Relaxed surfaces of Co5Pt4 (C2/m)

Miller indices refer to the conventional cell with roughly a = 4.6 Å, b = 7.9 Å, c = 6.5 Å, beta = 90.3°. A slab's termination, or an adsorbate's site, needn't be the most stable one. Unless it was free, the lattice is the bulk crystal's, which may come from another functional.

A (001) slab (10 Co and 8 Pt atoms, net moment 22.5 μB), relaxed in r2SCAN:
18
Lattice="4.6004 0 0 2.3002 3.9945 0 0 0 24.7685" pbc="T T F"
Pt 0.815 1.335 7.111
Pt 3.115 2.659 7.111
Co 3.121 0 7.214
Co 0.061 0 9.165
Co 2.335 1.21 9.164
Co 4.635 2.785 9.164
Co 1.57 0 11.207
Pt 3.865 1.323 11.226
Pt 1.564 2.672 11.226
Pt 0.861 1.323 13.542
Pt 3.161 2.672 13.542
Co 3.156 0 13.562
Co 0.064 0 15.603
Co 2.391 1.21 15.605
Co 4.691 2.785 15.605
Co 1.604 0 17.555
Pt 3.91 1.335 17.658
Pt 1.61 2.659 17.658

A (001) slab with O added as an adsorbate (30 Co, 1 O and 24 Pt atoms, net moment 68 μB), relaxed in r2SCAN with the first 27 atoms held:
55
Lattice="6.9006 3.9945 0 -6.9006 3.9945 0 0 0 24.7685" pbc="T T F"
Pt 0.815 1.335 5.861
Pt -1.485 2.659 5.861
Pt 3.115 2.659 5.861
Pt -1.485 5.33 5.861
Pt 3.115 5.33 5.861
Pt 0.815 6.654 5.861
Co -3.779 3.995 5.964
Co 0.821 3.995 5.964
Co 5.422 3.995 5.964
Co -4.566 2.785 7.914
Co 0.034 2.785 7.914
Co 4.635 2.785 7.914
Co -6.84 3.995 7.915
Co -2.239 3.995 7.915
Co 2.361 3.995 7.915
Co -4.566 5.205 7.914
Co 0.034 5.205 7.914
Co 4.635 5.205 7.914
Pt -0.736 1.323 9.976
Pt -3.036 2.672 9.976
Pt 1.564 2.672 9.976
Co -5.331 3.995 9.957
Co -0.73 3.995 9.957
Co 3.87 3.995 9.957
Pt -3.036 5.317 9.976
Pt 1.564 5.317 9.976
Pt -0.736 6.666 9.976
Pt 0.863 1.321 12.3
Pt -1.439 2.673 12.323
Pt 3.161 2.672 12.296
Co -3.741 3.999 12.327
Co 0.862 3.994 12.321
Co 5.455 3.989 12.303
Pt -1.436 5.317 12.272
Pt 3.163 5.316 12.302
Pt 0.866 6.664 12.271
Co -4.53 2.819 14.328
Co -6.822 3.971 14.333
Co 4.687 5.13 14.338
Co 0.072 5.229 14.339
Co 0.157 2.8 14.359
Co 4.675 2.759 14.366
Co 2.367 3.957 14.377
Co -2.239 4.079 14.357
Co -4.493 5.25 14.395
Pt -2.973 2.655 16.334
Co -5.312 3.964 16.298
Co -0.694 3.993 16.278
Pt -0.677 1.345 16.352
Co 3.961 4.071 16.407
Pt 1.612 5.357 16.374
Pt -0.679 6.665 16.395
Pt 1.553 2.662 16.549
Pt -2.981 5.249 16.561
O 3.299 2.906 17.649
